Relaxed structures from a DFT study of Pt on Si's site at the perfect 60° dislocation in Si (Fd-3m)

They can include metastable forms and reference structures, such as a clean host or a free molecule. Learned potentials proposed many of the starting structures, and made any amorphous part.

The defect in the dipole's cell (PtSi575, charge +2), relaxed in r2SCAN:
576
Lattice="18.2425 -18.9558 -1.0481 21.6862 18.9558 0.6063 0 0 15.3992" pbc="T T T"
Si 17.632 -2.754 -0.06
Si 23.83 -0.394 -0.143
Si 25.967 0.459 -0.128
Si 19.807 -16.203 0.004
Si 15.469 -15.437 0.046
Si 22.095 -15.404 0.017
Si 20.051 -6.72 0.049
Si 15.478 -3.589 0
Si 22.111 -3.555 -0.024
Si 24.322 -2.732 0.003
Si 15.63 -13.084 0.12
Si 22.268 -13.034 0.067
Si 17.837 -12.254 0.077
Si 24.544 -12.271 0.11
Si 17.889 -9.891 0.098
Si 24.593 -9.875 0.11
Si 20.101 -9.086 0.077
Si 13.504 -6.823 0.134
Si 26.845 -6.649 0.131
Si 15.647 -5.942 0.077
Si 22.265 -5.923 0.053
Si 11.301 -3.165 0.134
Si 13.548 -9.14 0.158
Si 26.85 -9.076 0.172
Si 29.098 -5.761 0.197
Si 29.099 -3.308 0.157
Si 11.351 -9.867 0.322
Si 10.894 -0.918 0.326
Si 31.536 -2.641 0.351
Si 9.132 -6.132 0.466
Si 38.787 -0.426 0.512
Si 32.207 -0.33 0.458
Si 34.485 0.392 0.517
Si 6.916 -6.771 0.589
Si 9.148 -3.849 0.586
Si 34.937 2.728 0.703
Si 4.996 -2.743 0.751
Si 30.836 3.859 0.794
Si 33.045 6.787 0.845
Si 5.433 -0.407 0.963
Si 7.707 0.315 1.033
Si 1.136 0.408 0.969
Si 30.841 6.144 0.966
Si 8.395 2.624 1.131
Si 28.6 9.884 1.111
Si 29.009 1.051 1.255
Si 10.843 3.293 1.344
Si 10.842 5.745 1.3
Si 26.459 6.821 1.31
Si 13.089 9.058 1.322
Si 26.41 9.139 1.302
Si 24.309 13.06 1.345
Si 28.668 3.36 1.38
Si 17.685 5.911 1.445
Si 24.32 5.932 1.406
Si 13.097 6.633 1.367
Si 19.899 6.705 1.445
Si 19.842 9.069 1.407
Si 15.347 9.857 1.381
Si 22.055 9.872 1.379
Si 22.101 12.234 1.395
Si 15.392 12.251 1.377
Si 17.666 13.016 1.414
Si 24.465 15.414 1.419
Si 15.633 2.729 1.508
Si 17.846 3.546 1.537
Si 17.831 15.386 1.463
Si 20.117 16.184 1.472
Si 22.4 2.763 1.605
Si 24.578 3.593 1.593
Si 13.979 -0.448 1.675
Si 20.554 -0.404 1.75
Si 16.12 0.392 1.673
Si 27.201 -0.264 1.815
Si 22.736 0.412 1.777
Si 18.735 -15.403 1.939
Si 18.76 -3.562 1.881
Si 14.379 -2.798 1.918
Si 20.949 -2.754 1.878
Si 16.492 -16.238 1.964
Si 18.922 -13.041 1.995
Si 21.162 -12.239 1.991
Si 21.22 -9.869 2.003
Si 16.796 -9.096 2.027
Si 23.459 -9.078 2.024
Si 16.74 -6.741 2.004
Si 23.426 -6.695 1.989
Si 18.926 -5.924 1.965
Si 25.662 -5.876 2.031
Si 12.364 -3.898 2.041
Si 25.556 -3.486 1.957
Si 27.8 -2.588 2.017
Si 14.572 -12.26 2.051
Si 14.611 -9.923 2.083
Si 27.974 -9.923 2.116
Si 30.229 -6.624 2.145
Si 12.44 -6.179 2.109
Si 32.519 -5.885 2.248
Si 10.244 -9.148 2.28
Si 32.636 -3.499 2.285
Si 34.982 -2.764 2.346
Si 31.15 0.719 2.27
Si 10.235 -6.852 2.354
Si 35.481 -0.43 2.441
Si 5.869 -5.963 2.54
Si 8.13 -2.945 2.543
Si 37.752 0.377 2.452
Si 5.945 -3.637 2.648
Si 33.953 3.625 2.639
Si 31.761 2.937 2.669
Si 10.847 -0.888 2.772
Si 34.052 5.951 2.75
Si 2.187 -0.4 2.894
Si 4.473 0.406 2.93
Si 29.726 6.867 2.916
Si 8.568 -0.662 2.955
Si 4.946 2.744 2.99
Si 29.704 9.16 3.004
Si 7.295 3.467 3.058
Si 7.418 5.857 3.092
Si 27.632 5.898 3.102
Si 9.708 6.599 3.201
Si 11.964 9.899 3.228
Si 25.321 9.917 3.222
Si 12.152 2.628 3.326
Si 14.29 5.877 3.314
Si 23.208 6.717 3.327
Si 16.485 9.068 3.315
Si 23.145 9.072 3.298
Si 18.725 9.855 3.33
Si 18.776 12.224 3.337
Si 25.353 12.248 3.259
Si 21.017 13.024 3.329
Si 14.403 3.495 3.394
Si 21.021 5.911 3.376
Si 16.527 6.688 3.355
Si 21.193 15.386 3.388
Si 23.437 16.216 3.368
Si 12.693 0.311 3.503
Si 19.014 2.747 3.482
Si 25.823 2.879 3.531
Si 21.205 3.552 3.477
Si 17.226 -0.421 3.639
Si 19.394 0.398 3.643
Pt 28.046 3.646 3.609
Si 23.95 -0.376 3.719
Si 26.118 0.521 3.748
Si 15.484 -3.602 3.845
Si 22.119 -3.548 3.823
Si 11.22 -2.99 3.847
Si 17.635 -2.766 3.795
Si 19.807 -16.199 3.853
Si 15.426 -15.436 3.895
Si 22.092 -15.396 3.865
Si 22.267 -13.03 3.915
Si 17.831 -12.256 3.925
Si 17.886 -9.893 3.946
Si 20.1 -9.086 3.925
Si 20.053 -6.718 3.894
Si 15.638 -5.959 3.932
Si 22.268 -5.919 3.9
Si 24.339 -2.731 3.854
Si 15.619 -13.081 3.96
Si 24.542 -12.267 3.957
Si 24.592 -9.875 3.957
Si 13.53 -9.192 4.036
Si 26.849 -9.078 4.02
Si 13.507 -6.878 4.038
Si 26.839 -6.654 3.978
Si 29.089 -5.766 4.041
Si 29.079 -3.316 3.996
Si 11.32 -9.917 4.175
Si 31.498 -2.645 4.19
Si 32.029 -0.305 4.211
Si 9.137 -6.096 4.304
Si 34.375 0.409 4.327
Si 6.923 -6.765 4.435
Si 9.137 -3.798 4.411
Si 38.798 -0.432 4.362
Si 30.5 3.789 4.477
Si 5.02 -2.745 4.617
Si 34.872 2.74 4.551
Si 32.984 6.727 4.705
Si 1.125 0.414 4.81
Si 30.765 6.068 4.811
Si 5.534 -0.42 4.853
Si 7.877 0.295 4.971
Si 8.431 2.63 4.992
Si 26.481 6.735 5.033
Si 28.604 9.882 4.958
Si 26.425 9.078 5.089
Si 10.859 3.3 5.203
Si 10.849 5.749 5.154
Si 24.32 5.915 5.242
Si 13.101 6.636 5.218
Si 13.09 9.06 5.173
Si 15.347 9.857 5.231
Si 22.056 9.871 5.227
Si 15.393 12.25 5.228
Si 22.103 12.233 5.246
Si 24.314 13.057 5.202
Si 17.681 5.906 5.294
Si 19.897 6.7 5.293
Si 19.842 9.067 5.257
Si 17.667 13.012 5.263
Si 17.835 15.379 5.311
Si 24.48 15.414 5.28
Si 20.117 16.181 5.319
Si 15.621 2.726 5.353
Si 22.34 2.741 5.409
Si 17.842 3.538 5.381
Si 24.5 3.563 5.353
Si 13.845 -0.498 5.497
Si 16.015 0.377 5.506
Si 20.556 -0.418 5.577
Si 22.724 0.397 5.582
Si 18.759 -3.574 5.732
Si 20.946 -2.766 5.726
Si 27.226 -0.353 5.741
Si 28.623 2.739 5.664
Si 16.481 -16.236 5.798
Si 18.729 -15.407 5.784
Si 18.917 -13.046 5.843
Si 21.158 -12.245 5.842
Si 23.414 -6.711 5.839
Si 18.929 -5.934 5.814
Si 12.286 -3.738 5.803
Si 25.535 -3.524 5.811
Si 14.377 -2.807 5.754
Si 14.569 -12.285 5.902
Si 14.616 -9.956 5.94
Si 21.213 -9.876 5.852
Si 16.791 -9.103 5.876
Si 23.453 -9.09 5.873
Si 16.743 -6.746 5.853
Si 12.384 -6.063 5.925
Si 25.649 -5.903 5.884
Si 27.781 -2.666 5.882
Si 27.975 -9.918 5.965
Si 30.228 -6.615 5.994
Si 10.234 -9.151 6.125
Si 32.517 -5.873 6.093
Si 32.636 -3.481 6.123
Si 10.218 -6.848 6.194
Si 34.983 -2.759 6.185
Si 35.449 -0.42 6.243
Si 31.359 0.636 6.237
Si 37.736 0.379 6.278
Si 5.886 -5.961 6.393
Si 8.191 -2.946 6.416
Si 5.988 -3.631 6.51
Si 31.551 2.968 6.47
Si 33.811 3.637 6.453
Si 29.105 0.696 6.628
Si 34.041 5.948 6.602
Si 2.165 -0.395 6.723
Si 4.433 0.418 6.74
Si 4.946 2.749 6.83
Si 29.702 6.829 6.782
Si 8.77 -0.72 6.911
Si 7.295 3.482 6.897
Si 7.417 5.868 6.937
Si 29.697 9.131 6.853
Si 27.503 6.14 7.028
Si 9.709 6.605 7.049
Si 25.349 9.866 7.048
Si 23.154 9.071 7.142
Si 11.964 9.905 7.077
Si 25.376 12.215 7.094
Si 12.156 2.598 7.184
Si 14.4 3.485 7.247
Si 14.286 5.87 7.165
Si 21.03 5.906 7.22
Si 16.523 6.684 7.204
Si 23.22 6.718 7.168
Si 16.483 9.065 7.165
Si 18.722 9.852 7.178
Si 18.772 12.222 7.187
Si 21.012 13.021 7.176
Si 21.185 15.383 7.235
Si 23.422 16.222 7.208
Si 19.012 2.745 7.328
Si 25.535 2.758 7.317
Si 21.205 3.545 7.32
Si 27.539 3.874 7.326
Si 12.757 0.285 7.425
Si 17.223 -0.417 7.454
Si 19.404 0.396 7.471
Si 17.628 -2.761 7.637
Si 23.814 -0.421 7.556
Si 25.955 0.413 7.578
Si 19.81 -16.204 7.697
Si 15.399 -15.435 7.716
Si 22.097 -15.404 7.714
Si 20.044 -6.728 7.747
Si 15.473 -3.597 7.698
Si 22.1 -3.57 7.674
Si 24.311 -2.756 7.703
Si 15.615 -13.087 7.813
Si 22.269 -13.035 7.765
Si 17.826 -12.26 7.773
Si 24.545 -12.272 7.809
Si 17.881 -9.897 7.795
Si 24.592 -9.878 7.808
Si 20.094 -9.094 7.775
Si 13.495 -6.835 7.833
Si 26.842 -6.655 7.83
Si 15.64 -5.951 7.775
Si 22.257 -5.935 7.751
Si 11.299 -3.17 7.834
Si 13.532 -9.155 7.858
Si 26.85 -9.079 7.872
Si 29.095 -5.765 7.899
Si 29.09 -3.313 7.859
Si 11.331 -9.888 8.026
Si 31.535 -2.635 8.049
Si 10.893 -0.922 8.025
Si 9.13 -6.139 8.166
Si 38.785 -0.428 8.206
Si 32.237 -0.328 8.157
Si 34.495 0.396 8.213
Si 6.915 -6.789 8.291
Si 9.146 -3.855 8.286
Si 34.833 2.748 8.349
Si 4.996 -2.745 8.448
Si 30.744 3.824 8.556
Si 33.006 6.762 8.555
Si 5.434 -0.408 8.661
Si 7.708 0.315 8.732
Si 1.135 0.407 8.665
Si 30.791 6.11 8.679
Si 8.399 2.624 8.831
Si 28.598 9.861 8.816
Si 29.043 0.857 9.014
Si 10.846 3.293 9.044
Si 10.843 5.745 8.999
Si 26.443 6.807 9.007
Si 13.089 9.059 9.021
Si 26.4 9.126 8.994
Si 24.311 13.052 9.026
Si 17.684 5.91 9.14
Si 24.299 5.925 9.104
Si 13.098 6.634 9.066
Si 19.9 6.703 9.136
Si 19.843 9.068 9.102
Si 15.346 9.859 9.079
Si 22.057 9.87 9.071
Si 22.102 12.232 9.09
Si 15.391 12.255 9.075
Si 17.665 13.017 9.112
Si 24.467 15.408 9.108
Si 15.631 2.728 9.205
Si 28.64 3.116 9.173
Si 17.844 3.544 9.23
Si 24.455 3.572 9.231
Si 17.831 15.387 9.159
Si 20.116 16.183 9.169
Si 22.305 2.738 9.278
Si 13.978 -0.45 9.373
Si 20.536 -0.417 9.447
Si 16.12 0.39 9.37
Si 27.154 -0.326 9.544
Si 22.716 0.395 9.47
Si 16.472 -16.236 9.624
Si 18.722 -15.405 9.619
Si 18.752 -3.569 9.58
Si 14.377 -2.801 9.616
Si 20.941 -2.766 9.577
Si 18.919 -13.044 9.687
Si 14.566 -12.264 9.748
Si 21.159 -12.244 9.688
Si 21.215 -9.875 9.701
Si 16.792 -9.1 9.725
Si 23.454 -9.088 9.723
Si 16.735 -6.745 9.703
Si 23.416 -6.708 9.689
Si 18.922 -5.931 9.663
Si 25.651 -5.897 9.733
Si 12.361 -3.903 9.74
Si 25.537 -3.515 9.66
Si 27.778 -2.632 9.729
Si 14.607 -9.927 9.781
Si 27.975 -9.923 9.816
Si 30.229 -6.623 9.847
Si 12.436 -6.185 9.809
Si 32.519 -5.882 9.948
Si 10.235 -9.16 9.987
Si 32.637 -3.494 9.984
Si 34.984 -2.762 10.042
Si 31.199 0.686 10.005
Si 10.23 -6.861 10.055
Si 35.489 -0.428 10.138
Si 37.755 0.376 10.148
Si 5.868 -5.963 10.236
Si 8.13 -2.944 10.241
Si 5.945 -3.637 10.345
Si 33.941 3.614 10.343
Si 31.743 2.931 10.414
Si 10.848 -0.887 10.47
Si 34.046 5.942 10.452
Si 2.186 -0.402 10.589
Si 4.472 0.406 10.627
Si 8.569 -0.662 10.654
Si 4.946 2.744 10.688
Si 29.712 6.828 10.652
Si 29.695 9.129 10.717
Si 7.295 3.467 10.757
Si 7.418 5.857 10.792
Si 27.546 6.047 10.925
Si 9.709 6.598 10.901
Si 11.964 9.899 10.929
Si 25.308 9.938 10.908
Si 25.347 12.262 10.948
Si 12.156 2.63 11.027
Si 14.292 5.878 11.013
Si 23.195 6.722 11.026
Si 16.487 9.069 11.013
Si 23.139 9.079 10.995
Si 18.727 9.853 11.027
Si 18.777 12.224 11.034
Si 21.018 13.023 11.025
Si 14.408 3.496 11.096
Si 21.01 5.913 11.073
Si 16.529 6.688 11.053
Si 21.193 15.386 11.085
Si 23.438 16.211 11.06
Si 12.695 0.312 11.203
Si 18.997 2.747 11.185
Si 25.554 2.786 11.177
Si 21.182 3.554 11.182
Si 27.635 3.727 11.152
Si 17.223 -0.42 11.339
Si 19.39 0.399 11.344
Si 23.915 -0.397 11.425
Si 19.797 -16.2 11.539
Si 15.484 -3.598 11.544
Si 22.107 -3.557 11.524
Si 11.222 -2.987 11.546
Si 17.636 -2.764 11.494
Si 26.08 0.48 11.46
Si 15.46 -15.437 11.577
Si 22.085 -15.398 11.558
Si 22.265 -13.031 11.613
Si 17.836 -12.256 11.621
Si 17.887 -9.892 11.644
Si 20.1 -9.088 11.624
Si 20.049 -6.721 11.594
Si 15.643 -5.953 11.631
Si 22.264 -5.926 11.6
Si 24.325 -2.745 11.556
Si 15.627 -13.081 11.653
Si 24.54 -12.269 11.656
Si 24.59 -9.876 11.657
Si 13.544 -9.179 11.737
Si 26.848 -9.08 11.721
Si 13.512 -6.869 11.738
Si 26.839 -6.656 11.68
Si 29.09 -5.769 11.745
Si 29.079 -3.32 11.704
Si 11.338 -9.903 11.881
Si 31.504 -2.65 11.897
Si 32.057 -0.316 11.947
Si 9.14 -6.088 12.004
Si 34.399 0.403 12.037
Si 6.926 -6.752 12.133
Si 9.14 -3.792 12.11
Si 38.798 -0.431 12.061
Si 34.924 2.728 12.23
Si 5.019 -2.743 12.313
Si 30.798 3.788 12.418
Si 33.014 6.746 12.412
Si 1.125 0.41 12.508
Si 30.801 6.084 12.539
Si 5.532 -0.418 12.551
Si 7.876 0.296 12.67
Si 8.431 2.631 12.691
Si 28.602 9.896 12.663
Si 26.418 6.877 12.796
Si 26.392 9.182 12.812
Si 10.86 3.301 12.903
Si 10.849 5.75 12.854
Si 13.102 6.635 12.918
Si 13.092 9.059 12.872
Si 15.349 9.857 12.93
Si 22.054 9.873 12.929
Si 15.395 12.25 12.926
Si 22.101 12.236 12.946
Si 24.311 13.062 12.9
Si 17.681 5.908 12.996
Si 24.299 5.942 12.95
Si 19.896 6.701 12.997
Si 19.841 9.069 12.958
Si 17.669 13.013 12.961
Si 17.836 15.38 13.009
Si 24.478 15.418 12.978
Si 20.118 16.181 13.017
Si 15.625 2.73 13.059
Si 22.31 2.754 13.125
Si 28.73 3.013 13.077
Si 17.847 3.54 13.095
Si 24.459 3.587 13.086
Si 13.847 -0.494 13.198
Si 16.018 0.381 13.209
Si 20.551 -0.412 13.281
Si 22.716 0.409 13.291
Si 18.76 -3.567 13.434
Si 20.947 -2.76 13.428
Si 16.497 -16.237 13.495
Si 18.739 -15.407 13.481
Si 18.919 -13.044 13.541
Si 21.16 -12.243 13.541
Si 23.419 -6.703 13.541
Si 18.934 -5.927 13.515
Si 12.29 -3.73 13.503
Si 25.546 -3.503 13.513
Si 14.38 -2.802 13.455
Si 27.252 -0.305 13.45
Si 14.599 -12.272 13.601
Si 14.632 -9.945 13.641
Si 21.216 -9.872 13.553
Si 16.804 -9.093 13.576
Si 23.456 -9.085 13.574
Si 16.748 -6.737 13.554
Si 12.391 -6.054 13.625
Si 25.655 -5.888 13.585
Si 27.796 -2.63 13.585
Si 27.975 -9.919 13.666
Si 30.23 -6.619 13.695
Si 10.245 -9.134 13.825
Si 32.52 -5.879 13.794
Si 32.64 -3.49 13.827
Si 10.225 -6.834 13.893
Si 34.985 -2.762 13.887
Si 31.348 0.663 13.949
Si 35.457 -0.425 13.955
Si 37.743 0.379 13.983
Si 5.884 -5.949 14.091
Si 8.192 -2.941 14.115
Si 5.988 -3.622 14.208
Si 29.075 0.937 14.187
Si 34.018 3.628 14.195
Si 31.839 2.943 14.264
Si 34.082 5.953 14.303
Si 2.164 -0.395 14.425
Si 4.432 0.417 14.44
Si 4.938 2.75 14.528
Si 29.716 6.858 14.488
Si 8.771 -0.716 14.611
Si 7.29 3.481 14.596
Si 7.416 5.867 14.637
Si 29.708 9.156 14.554
Si 27.498 6.216 14.717
Si 9.708 6.604 14.749
Si 27.583 3.945 14.849
Si 23.149 9.081 14.849
Si 11.965 9.903 14.778
Si 25.332 9.91 14.779
Si 25.367 12.247 14.809
Si 12.156 2.6 14.885
Si 14.4 3.486 14.949
Si 14.288 5.87 14.866
Si 21.027 5.912 14.929
Si 16.524 6.685 14.906
Si 23.211 6.726 14.884
Si 16.484 9.065 14.865
Si 18.723 9.854 14.881
Si 18.773 12.223 14.887
Si 21.012 13.023 14.878
Si 21.185 15.385 14.936
Si 23.422 16.221 14.91
Si 19.03 2.753 15.046
Si 25.586 2.814 15.018
Si 12.758 0.288 15.126
Si 21.228 3.554 15.056
Si 17.227 -0.411 15.157
Si 19.408 0.402 15.179
